Relaxed structures from a DFT study of interstitial H near the interface of amorphous Al2O3 on amorphous In3GaZn2O8

They can include metastable forms and reference structures, such as a clean host or a free molecule. Learned potentials proposed many of the starting structures, and made any amorphous part.

A periodic cell (Al52Ga10HIn30O158Zn20, net moment 1 μB), relaxed in r2SCAN:
271
Lattice="11 0 0 0 11 0 0 0 26.1985" pbc="T T T"
O 7.549 9.448 0.232
O 0.352 10.075 0.19
In 8.253 3.524 0.378
In 2.535 3.726 0.6
O 5.596 7.115 0.669
Zn 6.966 0.215 0.808
Zn 3.597 0.344 0.766
Ga 5.667 5.202 0.925
O 9.218 5.194 1.032
O 5.965 3.184 1.108
In 3.481 7.477 1.099
In 9.406 9.113 1.079
O 1.32 7.743 1.153
O 3.824 5.224 1.371
In 0.106 6.033 1.396
Zn 0.048 2.431 1.612
O 9.18 2.262 1.712
O 3.278 9.684 1.732
O 3.286 2.054 1.905
Zn 1.34 9.721 1.954
O 1.039 4 2.248
O 5.865 0.083 2.409
O 9.438 7.514 2.429
O 0.861 0.801 2.546
O 8.853 10.533 2.557
O 6.575 5.51 2.727
In 5.333 2.076 2.759
Zn 8.558 5.753 2.778
O 3.902 7.274 3.16
H 6.272 4.716 3.261
Zn 3.972 5.218 3.385
Ga 10.327 0.102 3.494
Ga 2.323 1.559 3.469
Zn 8.879 2.712 3.548
O 0.568 6.519 3.614
O 0.251 9.455 3.636
In 4.269 9.479 3.583
O 7.168 1.952 3.938
O 5.045 3.736 3.963
O 9.441 4.493 4.066
Ga 10.212 7.765 4.135
O 3.596 0.439 4.247
O 6.143 8.941 4.224
In 7.265 10.721 4.169
In 0.648 4.441 4.301
Zn 2.293 7.157 4.327
O 10.06 1.499 4.61
O 2.658 5.297 4.833
In 6.456 6.983 4.771
O 1.775 2.613 4.878
O 8.575 7.15 5.032
O 2.941 8.763 5.229
Zn 1.173 9.534 5.4
In 6.299 2.919 5.612
O 8.824 10.172 5.595
O 6.875 5.06 5.718
O 10.869 8.115 5.913
O 6.303 0.536 5.988
Zn 4.285 0.598 6.061
In 9.005 4.957 6.127
O 0.217 4.863 6.327
O 5.085 6.929 6.343
In 2.957 4.062 6.402
In 9.171 1.054 6.487
Zn 1.147 1.625 6.499
O 4.439 2.534 6.507
O 8.111 2.968 6.736
In 8.917 8.432 6.9
O 1.105 10.7 6.886
Zn 0.406 6.598 7.099
In 3.863 8.322 7.168
Zn 5.833 5.474 7.366
O 10.585 2.123 7.463
O 4.265 10.373 7.621
O 9.392 6.413 7.674
O 2.104 2.78 7.801
O 1.793 7.794 7.895
O 7.149 8.73 7.981
In 6.428 10.76 7.984
O 4.122 4.747 8.143
Ga 0.923 9.498 8.244
O 8.363 0.56 8.386
In 4.014 2.536 8.687
O 10.167 9.139 8.797
O 5.94 1.72 8.868
In 7.779 2.773 8.852
O 6.814 4.815 8.934
In 0.355 3.014 9.137
Zn 8.623 5.601 9.274
O 4.363 8.09 9.283
O 9.425 3.854 9.733
Zn 2.292 7.521 9.848
In 6.559 8.192 9.941
O 1.805 9.67 9.864
In 3.949 10.149 9.9
O 3.24 1.112 10.034
In 4.827 5.191 10.114
In 9.219 0.058 10.207
O 6.086 10.255 10.187
O 10.82 1.326 10.367
O 1.823 3.736 10.409
O 8.504 7.203 10.42
Ga 10.165 8.042 10.356
O 0.543 6.902 10.636
Zn 1.462 0.434 10.685
O 4.644 3.228 10.719
Zn 5.95 1.614 10.91
O 7.933 1.675 10.881
O 3.21 6.313 11.083
O 6.024 6.501 11.18
O 9.863 9.506 11.534
Ga 2.999 2.719 11.553
In 9.219 2.952 11.868
In 1.435 5.297 11.86
O 3.732 9.55 12.023
Zn 7.873 6.379 12.152
O 2.08 1.278 12.333
In 4.493 7.497 12.307
O 10.829 4.013 12.448
O 7.952 4.528 12.624
O 5.29 1.24 12.689
O 6.26 8.598 12.661
O 2.906 4.054 12.841
Zn 5.514 10.362 12.801
O 9.996 1.39 13.295
Ga 9.918 8.948 13.308
O 8.699 7.548 13.512
Ga 0.814 1.432 13.608
In 2.443 9.475 13.645
O 0.621 8.367 13.737
O 3.394 7.539 14.009
O 0.928 5.645 14.054
Ga 5.878 2.052 14.202
Al 10.953 4.217 14.175
O 5.671 3.898 14.258
Al 7.513 4.206 14.299
Zn 3.834 4.483 14.36
O 7.69 2.406 14.476
In 7.131 8.515 14.574
O 1.285 10.941 14.585
O 0.919 2.867 14.746
O 6.343 10.459 14.674
O 9.394 9.911 14.825
Al 0.75 7.086 14.958
O 9.447 4.477 15.081
In 9.135 1.067 15.213
O 7.274 5.692 15.368
O 3.061 9.396 15.723
Al 3.633 7.644 15.848
O 5.235 1.573 15.93
O 4.035 5.769 15.891
O 10.207 7.25 15.869
O 5.611 7.683 15.931
Al 8.96 5.978 15.969
O 1.917 6.903 16.237
Al 6.135 0.067 16.291
O 2.994 3.526 16.285
Al 9.757 8.954 16.314
Al 1.807 10.524 16.268
Al 5.752 5.854 16.385
Al 1.221 2.639 16.504
O 8.072 8.449 16.625
O 10.382 2.051 16.7
Al 2.366 5.198 16.681
O 7.821 0.388 16.793
O 2.054 1.14 16.881
O 0.274 9.723 16.942
Al 4.525 2.871 16.951
O 0.635 4.32 17.035
O 5.715 4.186 17.225
Al 9.766 3.592 17.363
O 5.487 9.851 17.394
Al 6.522 8.278 17.483
O 8.878 5.179 17.555
O 8.025 2.893 17.806
O 3.851 7.758 17.861
O 6.597 6.417 17.963
Al 7.247 4.463 18.106
O 2.578 10.263 18.229
Al 7.904 1.239 18.336
Al 4.074 9.412 18.34
O 2.537 5.309 18.438
O 4.191 2.038 18.451
Al 2.53 1.141 18.709
Al 0.819 9.63 18.676
O 1.417 2.583 18.801
Al 2.69 6.972 18.932
Al 1.089 4.384 19.064
O 6.456 0.626 19.164
O 10.181 3.506 19.169
O 1.31 8.011 19.162
O 6.807 8.567 19.241
O 10.133 9.108 19.277
O 9.307 0.902 19.368
O 0.026 5.769 19.446
Al 10.867 1.868 19.525
O 0.766 0.22 19.559
Al 7.192 6.835 19.682
O 7.472 4.756 19.863
Al 9.414 5.054 19.932
Al 10.643 7.454 19.906
Al 5.055 1.57 19.959
O 8.901 6.826 20.03
O 4.513 9.387 20.137
Al 6.362 10.024 20.277
Al 9.46 10.373 20.264
O 3.328 0.909 20.405
O 3.408 6.806 20.534
O 1.825 4.326 20.885
O 5.909 6.423 20.863
O 5.888 2.859 20.956
O 7.949 10.23 21.07
O 0.416 1.919 21.27
Al 6.116 4.663 21.289
Al 4.8 7.797 21.279
O 5.545 0.389 21.382
Al 0.934 0.206 21.458
O 2.061 9.838 21.547
Al 3.773 10.509 21.476
O 9.807 4.652 21.622
Al 2.921 5.517 21.624
O 0.124 7.447 21.622
O 10.391 10.42 21.741
O 6.138 8.806 21.978
Al 1.362 3.107 22.07
O 4.346 4.605 22.195
Al 6.477 1.698 22.283
Al 1.677 8.163 22.383
Al 0.087 5.765 22.514
O 3.603 8.264 22.583
O 8.145 2.273 22.672
Al 7.536 9.576 22.652
O 7.164 4.855 22.797
O 1.865 6.312 22.793
Al 8.785 4.06 22.941
O 2.755 2.421 22.987
O 0.621 4.05 23.313
O 3.962 10.907 23.297
O 1.002 0.429 23.433
Al 10.428 9.999 23.432
Al 4.127 3.419 23.496
O 8.957 8.898 23.471
O 7.011 0.075 23.577
O 5.568 2.395 23.67
O 9.825 5.892 23.785
Al 2.639 0.872 23.873
O 0.724 8.809 23.859
O 4.967 6.41 24.133
Al 8.498 1.467 24.245
Al 6.531 5.755 24.199
Al 4.106 7.884 24.209
Al 9.225 7.378 24.42
Al 5.39 10.764 24.352
O 9.811 0.319 24.564
O 9.306 3.36 24.579
O 7.525 7.1 24.824
O 5.348 9.064 24.837
Al 0.03 3.87 24.937
Al 0.513 0.62 25.349
O 3.996 3.394 25.28
O 2.787 8.04 25.348
O 6.582 4.58 25.523
O 2.334 0.657 25.554
Al 5.668 2.552 25.563
Al 0.992 8.413 25.622
O 7.444 1.769 25.652
O 5.165 0.746 25.816
O 0.427 2.35 25.845
O 10.235 7.771 25.807
Al 6.524 8.175 25.835
O 0.99 4.964 25.94

A periodic cell (Al52Ga10HIn30O158Zn20, charge -1), relaxed in r2SCAN:
271
Lattice="11 0 0 0 11 0 0 0 26.1985" pbc="T T T"
O 7.511 9.485 0.24
O 0.31 10.082 0.174
In 8.193 3.531 0.442
O 5.494 7.181 0.576
Zn 3.569 0.389 0.735
In 2.582 3.766 0.698
Zn 6.893 0.254 0.775
O 9.254 5.176 0.991
Ga 5.731 5.302 1.019
In 3.403 7.478 1.007
O 5.978 3.15 1.115
O 1.242 7.739 1.097
In 9.36 9.085 1.096
O 3.884 5.216 1.475
In 0.109 5.995 1.466
Zn 0.024 2.406 1.622
O 9.151 2.231 1.717
O 3.248 9.743 1.657
O 3.303 2.035 1.927
Zn 1.332 9.702 1.932
O 1.014 3.963 2.269
O 5.856 0.114 2.422
O 9.444 7.491 2.447
O 0.858 0.78 2.541
O 8.889 10.481 2.611
O 6.567 5.564 2.666
Zn 8.464 5.73 2.714
In 5.369 2.125 2.796
O 3.715 7.425 3.011
Ga 10.369 0.056 3.532
Ga 2.349 1.485 3.465
Zn 4.317 5.261 3.479
In 4.285 9.427 3.498
Zn 8.88 2.709 3.555
O 0.553 6.488 3.633
O 0.313 9.421 3.668
O 7.183 1.932 3.965
O 9.444 4.491 4.026
O 6.164 8.897 4.142
O 4.728 3.457 4.242
Ga 10.212 7.732 4.165
In 7.277 10.664 4.162
O 3.476 0.259 4.308
In 0.642 4.397 4.341
Zn 2.327 7.065 4.299
O 10.063 1.475 4.61
In 6.45 6.904 4.746
O 2.602 5.224 4.797
H 4.815 6.151 4.786
O 1.784 2.521 4.877
O 8.572 7.123 5.08
O 3.088 8.567 5.334
Zn 1.329 9.394 5.382
O 8.847 10.121 5.623
In 6.359 2.824 5.677
O 6.889 4.935 5.785
O 10.895 8.089 5.942
O 6.344 0.434 5.994
Zn 4.318 0.42 6.055
In 3.234 3.817 6.084
In 8.981 4.983 6.094
O 0.098 4.809 6.348
In 9.221 1.013 6.486
Zn 1.291 1.522 6.535
O 4.538 2.302 6.628
O 8.216 2.91 6.761
O 5.774 7.293 6.789
In 8.89 8.401 6.939
O 1.369 10.59 6.852
Zn 0.43 6.545 7.087
In 4.013 8.207 7.237
Zn 5.983 5.502 7.428
O 10.741 1.772 7.588
O 2.161 2.892 7.691
O 9.4 6.434 7.707
O 4.347 10.286 7.679
O 1.859 7.712 7.925
In 6.452 10.787 8.047
O 4.261 4.748 8.068
Ga 1.019 9.44 8.214
O 8.38 0.618 8.386
O 7.452 8.952 8.372
In 4.014 2.587 8.697
O 10.268 9.16 8.815
O 5.964 1.74 8.892
In 7.827 2.758 8.873
O 6.909 4.759 9.023
In 0.428 3.008 9.061
Zn 8.69 5.591 9.301
O 4.412 8.088 9.418
O 9.524 3.836 9.692
Zn 2.341 7.481 9.864
O 1.827 9.669 9.87
In 3.936 10.165 9.9
O 3.204 1.137 10.002
In 9.307 0.03 10.117
In 4.911 5.178 10.084
In 6.62 8.277 10.16
O 6.017 10.361 10.329
O 1.85 3.703 10.397
Ga 10.212 8.034 10.351
O 10.823 1.381 10.451
O 8.572 7.166 10.485
Zn 1.451 0.436 10.68
O 4.664 3.228 10.723
O 0.591 6.901 10.668
Zn 5.998 1.574 10.903
O 7.987 1.634 10.88
O 3.247 6.244 11.082
O 6.067 6.457 11.235
Ga 3.032 2.684 11.544
O 9.871 9.502 11.523
In 9.328 2.878 11.816
In 1.461 5.257 11.855
O 3.725 9.54 12.035
Zn 7.942 6.284 12.159
O 2.107 1.244 12.341
In 4.491 7.482 12.275
O 10.852 4.015 12.47
O 8.026 4.45 12.636
O 6.29 8.621 12.563
O 5.271 1.267 12.684
Zn 5.509 10.382 12.722
O 2.895 3.997 12.856
O 10.03 1.386 13.326
Ga 9.918 8.938 13.291
O 8.696 7.533 13.51
Ga 0.851 1.424 13.623
In 2.445 9.465 13.643
O 0.618 8.354 13.731
O 3.413 7.53 13.99
O 0.947 5.628 14.073
Ga 5.871 2.049 14.198
O 5.682 3.897 14.246
Al 10.968 4.202 14.199
Al 7.529 4.167 14.297
Zn 3.838 4.468 14.349
O 7.681 2.377 14.512
In 7.121 8.512 14.526
O 6.314 10.434 14.639
O 1.287 10.92 14.589
O 0.931 2.851 14.768
O 9.383 9.897 14.806
Al 0.749 7.078 14.956
O 9.472 4.445 15.145
In 9.153 1.057 15.219
O 7.284 5.668 15.35
O 3.065 9.383 15.717
Al 3.637 7.633 15.83
O 5.223 1.56 15.922
O 4.031 5.759 15.874
O 10.209 7.241 15.865
O 5.615 7.668 15.891
Al 8.951 5.983 15.976
O 1.922 6.907 16.229
Al 6.127 0.051 16.259
O 2.992 3.522 16.291
Al 9.748 8.945 16.297
Al 1.812 10.511 16.269
Al 5.752 5.835 16.357
Al 1.226 2.636 16.535
O 8.066 8.423 16.598
O 10.385 2.042 16.717
Al 2.36 5.196 16.668
O 7.812 0.369 16.774
O 2.063 1.129 16.871
Al 4.516 2.857 16.949
O 0.262 9.72 16.927
O 0.628 4.335 17.012
O 5.705 4.175 17.209
Al 9.754 3.611 17.31
O 5.477 9.838 17.36
Al 6.512 8.266 17.454
O 8.86 5.193 17.565
O 8.014 2.895 17.768
O 3.849 7.748 17.843
O 6.576 6.412 17.938
Al 7.232 4.457 18.098
O 2.563 10.251 18.21
Al 7.881 1.244 18.309
Al 4.064 9.406 18.311
O 2.52 5.314 18.427
O 4.174 2.038 18.452
Al 2.51 1.138 18.705
Al 0.802 9.638 18.664
O 1.403 2.598 18.752
Al 2.671 6.978 18.913
Al 1.061 4.398 19.045
O 6.431 0.633 19.133
O 10.168 3.521 19.132
O 1.288 8.016 19.138
O 6.782 8.565 19.212
O 9.285 0.912 19.34
O 10.112 9.123 19.257
O 0.001 5.787 19.413
O 0.755 0.243 19.52
Al 10.843 1.881 19.482
Al 7.162 6.833 19.664
O 7.451 4.757 19.85
Al 9.391 5.063 19.898
Al 10.614 7.465 19.88
Al 5.037 1.575 19.963
O 8.873 6.836 20.003
O 4.484 9.391 20.104
Al 6.327 10.026 20.248
Al 9.423 10.385 20.239
O 3.29 0.916 20.399
O 3.377 6.812 20.521
O 5.875 6.418 20.835
O 1.775 4.347 20.876
O 5.874 2.859 20.959
O 7.912 10.247 21.037
O 0.391 1.946 21.229
Al 6.086 4.664 21.297
Al 4.772 7.797 21.259
Al 0.905 0.233 21.435
O 5.512 0.392 21.352
O 2.012 9.847 21.503
Al 3.735 10.503 21.458
O 9.792 4.669 21.59
Al 2.886 5.528 21.614
O 0.087 7.466 21.595
O 10.357 10.451 21.707
O 6.112 8.807 21.93
Al 1.3 3.139 22.071
O 4.306 4.606 22.177
Al 6.467 1.693 22.306
Al 1.633 8.193 22.359
Al 0.047 5.794 22.491
O 3.568 8.313 22.544
Al 7.478 9.615 22.625
O 8.125 2.332 22.68
O 7.124 4.894 22.806
O 1.826 6.339 22.773
O 2.701 2.468 22.986
Al 8.776 4.162 22.959
O 0.569 4.085 23.326
O 3.91 10.945 23.265
O 0.968 0.456 23.387
O 8.899 8.94 23.434
Al 10.373 10.035 23.401
O 6.925 0.103 23.514
Al 4.085 3.445 23.506
O 5.527 2.424 23.665
O 9.726 5.928 23.715
Al 2.591 0.909 23.846
O 0.663 8.839 23.822
O 4.911 6.437 24.05
Al 6.468 5.779 24.215
Al 4.064 7.917 24.172
Al 8.565 1.617 24.263
Al 5.337 10.81 24.319
Al 9.149 7.417 24.38
O 9.786 0.359 24.534
O 9.297 3.405 24.588
O 7.458 7.143 24.808
O 5.302 9.107 24.789
Al 0.038 3.865 24.98
Al 0.48 0.619 25.348
O 3.962 3.412 25.293
O 2.715 8.054 25.279
O 2.296 0.676 25.522
O 7.43 1.803 25.62
Al 5.645 2.594 25.564
O 6.535 4.619 25.553
Al 0.912 8.427 25.589
O 5.145 0.776 25.795
O 10.154 7.815 25.755
Al 6.471 8.24 25.811
O 0.364 2.33 25.853
O 1.019 4.95 25.973

A periodic cell (Al52Ga10HIn30O158Zn20, net moment 1 μB), relaxed in r2SCAN:
271
Lattice="11 0 0 0 11 0 0 0 26.1985" pbc="T T T"
O 7.551 9.461 0.236
O 0.339 10.062 0.209
In 8.175 3.465 0.336
H 8.939 5.986 0.37
O 5.55 7.179 0.639
In 2.561 3.74 0.651
Zn 3.548 0.325 0.79
Zn 6.912 0.18 0.859
O 9.203 5.259 0.954
O 5.941 3.134 1.098
Ga 5.731 5.286 1.059
In 3.481 7.478 1.128
In 9.412 9.126 1.1
O 1.32 7.742 1.17
O 3.854 5.222 1.415
In 0.218 6.005 1.548
Zn 0.071 2.398 1.639
O 9.193 2.412 1.719
O 3.26 9.665 1.757
O 3.259 2.032 1.91
Zn 1.324 9.725 1.983
O 1.02 4.008 2.294
O 5.82 0.095 2.442
O 9.508 7.461 2.395
O 8.848 10.564 2.547
O 0.843 0.789 2.587
O 6.562 5.613 2.734
In 5.318 2.111 2.792
Zn 8.466 5.801 2.881
O 3.95 7.249 3.191
Zn 4.114 5.177 3.432
Ga 2.331 1.537 3.499
Ga 10.3 0.082 3.566
Zn 8.844 2.747 3.568
In 4.281 9.466 3.598
O 0.601 6.514 3.67
O 0.231 9.437 3.65
O 7.148 1.961 3.933
O 9.461 4.523 4.017
Ga 10.214 7.743 4.148
O 4.723 3.523 4.183
O 6.16 8.918 4.207
In 7.253 10.706 4.174
O 3.558 0.384 4.283
In 0.658 4.413 4.377
Zn 2.352 7.118 4.371
O 10.034 1.535 4.608
In 6.374 6.886 4.6
O 2.661 5.273 4.846
O 1.772 2.577 4.91
O 8.543 7.12 4.969
O 2.955 8.737 5.248
Zn 1.181 9.491 5.408
O 8.879 10.174 5.54
In 6.303 2.882 5.632
O 6.848 5.007 5.686
O 10.845 8.099 5.927
O 6.339 0.49 5.996
Zn 4.302 0.513 6.072
In 8.956 4.983 6.097
In 3.136 3.925 6.268
O 0.107 4.847 6.348
O 5.12 6.918 6.293
In 9.17 1.053 6.489
Zn 1.194 1.586 6.555
O 4.508 2.391 6.62
O 8.127 2.958 6.746
In 8.877 8.424 6.862
O 1.166 10.659 6.891
Zn 0.379 6.574 7.114
In 3.886 8.268 7.173
Zn 5.867 5.486 7.344
O 10.618 2.013 7.519
O 4.287 10.318 7.64
O 9.346 6.438 7.662
O 2.125 2.833 7.769
O 1.784 7.761 7.9
O 7.154 8.737 7.994
In 6.426 10.761 8.021
O 4.171 4.719 8.104
Ga 0.93 9.471 8.251
O 8.363 0.549 8.384
In 4.004 2.538 8.725
O 10.17 9.15 8.814
O 5.951 1.711 8.922
In 7.786 2.772 8.861
O 6.833 4.818 8.928
In 0.377 3.029 9.12
Zn 8.637 5.602 9.271
O 4.371 8.042 9.285
O 9.445 3.856 9.725
Zn 2.289 7.495 9.848
In 6.571 8.171 9.947
O 1.807 9.656 9.874
In 3.946 10.121 9.9
O 3.241 1.091 10.036
In 4.833 5.196 10.079
In 9.258 0.056 10.187
O 6.076 10.221 10.215
O 10.83 1.354 10.405
O 1.831 3.73 10.419
O 8.512 7.194 10.436
Ga 10.167 8.042 10.364
O 0.539 6.892 10.647
Zn 1.468 0.436 10.686
O 4.641 3.241 10.741
Zn 5.967 1.631 10.935
O 7.955 1.666 10.884
O 3.211 6.295 11.087
O 6.03 6.48 11.186
O 9.868 9.504 11.545
Ga 3.002 2.723 11.573
In 9.253 2.936 11.857
In 1.434 5.292 11.874
O 3.735 9.528 12.026
Zn 7.881 6.358 12.16
O 2.092 1.273 12.343
In 4.496 7.474 12.309
O 10.835 4.013 12.47
O 7.977 4.509 12.645
O 5.299 1.228 12.697
O 6.259 8.576 12.674
Zn 5.525 10.346 12.78
O 2.892 4.047 12.866
O 10.005 1.389 13.316
Ga 9.92 8.939 13.314
O 8.703 7.535 13.525
Ga 0.825 1.426 13.618
In 2.448 9.458 13.645
O 0.621 8.357 13.752
O 3.398 7.523 14.014
O 0.93 5.634 14.082
Ga 5.88 2.034 14.214
Al 10.955 4.206 14.199
O 5.67 3.883 14.267
Al 7.511 4.188 14.311
Zn 3.839 4.482 14.368
O 7.687 2.393 14.503
In 7.132 8.508 14.579
O 1.292 10.927 14.583
O 6.34 10.451 14.676
O 0.918 2.853 14.769
O 9.39 9.901 14.832
Al 0.749 7.079 14.975
O 9.459 4.454 15.134
In 9.142 1.059 15.225
O 7.276 5.676 15.381
O 3.066 9.385 15.73
O 5.23 1.562 15.941
O 4.034 5.76 15.902
O 10.207 7.241 15.887
Al 3.635 7.634 15.852
O 5.612 7.672 15.94
Al 8.956 5.973 15.987
Al 6.133 0.056 16.292
O 2.989 3.519 16.301
O 1.92 6.9 16.253
Al 9.754 8.945 16.32
Al 1.809 10.514 16.264
Al 5.751 5.844 16.395
Al 1.22 2.632 16.528
O 8.071 8.436 16.635
O 10.381 2.042 16.729
Al 2.363 5.191 16.69
O 7.817 0.379 16.802
O 2.055 1.127 16.882
O 0.275 9.715 16.939
Al 4.522 2.866 16.956
O 0.63 4.32 17.047
O 5.71 4.18 17.24
Al 9.759 3.6 17.354
O 5.488 9.845 17.403
Al 6.519 8.268 17.489
O 8.87 5.185 17.579
O 8.018 2.895 17.811
O 3.855 7.747 17.872
O 6.59 6.41 17.979
Al 7.242 4.462 18.122
O 2.575 10.252 18.234
Al 7.896 1.241 18.335
Al 4.071 9.403 18.339
O 4.182 2.034 18.457
O 2.528 5.302 18.45
Al 2.523 1.132 18.705
Al 0.816 9.619 18.669
O 1.412 2.579 18.792
Al 2.686 6.965 18.936
Al 1.075 4.379 19.066
O 6.446 0.63 19.172
O 10.174 3.505 19.173
O 1.303 8.002 19.162
O 6.802 8.562 19.25
O 10.125 9.099 19.269
O 9.297 0.898 19.367
O 0.762 0.216 19.543
Al 10.857 1.865 19.511
O 0.014 5.761 19.468
Al 7.187 6.83 19.695
O 7.463 4.752 19.883
Al 10.637 7.448 19.912
Al 5.043 1.57 19.96
Al 9.404 5.043 19.958
O 8.894 6.821 20.059
O 4.505 9.389 20.142
Al 6.349 10.025 20.271
Al 9.447 10.365 20.251
O 3.317 0.905 20.409
O 3.401 6.797 20.543
O 1.804 4.317 20.898
O 5.906 6.423 20.883
O 5.876 2.868 20.959
O 7.937 10.234 21.063
O 0.41 1.912 21.262
Al 6.107 4.672 21.316
Al 4.786 7.79 21.291
Al 0.929 0.201 21.427
O 5.54 0.397 21.397
O 2.05 9.832 21.549
Al 3.758 10.505 21.474
Al 2.909 5.504 21.628
O 0.131 7.444 21.622
O 9.785 4.624 21.653
O 10.388 10.419 21.719
O 6.122 8.807 21.974
Al 1.334 3.103 22.086
O 4.329 4.586 22.203
Al 6.444 1.73 22.274
Al 1.673 8.15 22.392
Al 0.081 5.761 22.525
O 3.59 8.254 22.595
Al 7.528 9.557 22.629
O 8.12 2.235 22.732
O 7.148 4.827 22.84
O 1.861 6.298 22.803
O 2.727 2.407 22.999
Al 8.769 4.018 22.979
O 0.608 4.043 23.344
O 3.933 10.902 23.289
O 0.963 0.407 23.438
O 8.963 8.927 23.432
Al 10.455 10.017 23.413
Al 4.101 3.407 23.509
O 7.004 0.028 23.603
O 5.541 2.37 23.69
O 9.843 5.958 23.779
Al 2.602 0.853 23.876
O 0.707 8.791 23.869
O 4.982 6.396 24.108
Al 8.359 1.262 24.234
Al 6.548 5.763 24.241
Al 4.091 7.85 24.22
Al 5.35 10.738 24.341
Al 9.242 7.442 24.375
O 9.783 0.282 24.577
O 9.286 3.476 24.643
O 7.552 7.126 24.846
O 5.335 9.049 24.809
Al 0.025 3.861 24.975
O 3.974 3.371 25.292
Al 0.482 0.606 25.37
O 2.771 8.011 25.357
O 2.304 0.632 25.556
Al 5.585 2.469 25.6
O 6.635 4.693 25.641
Al 0.976 8.391 25.637
O 7.395 1.702 25.654
O 5.112 0.691 25.818
O 10.197 7.775 25.817
Al 6.516 8.206 25.828
O 0.391 2.326 25.864
O 0.972 4.95 26.006
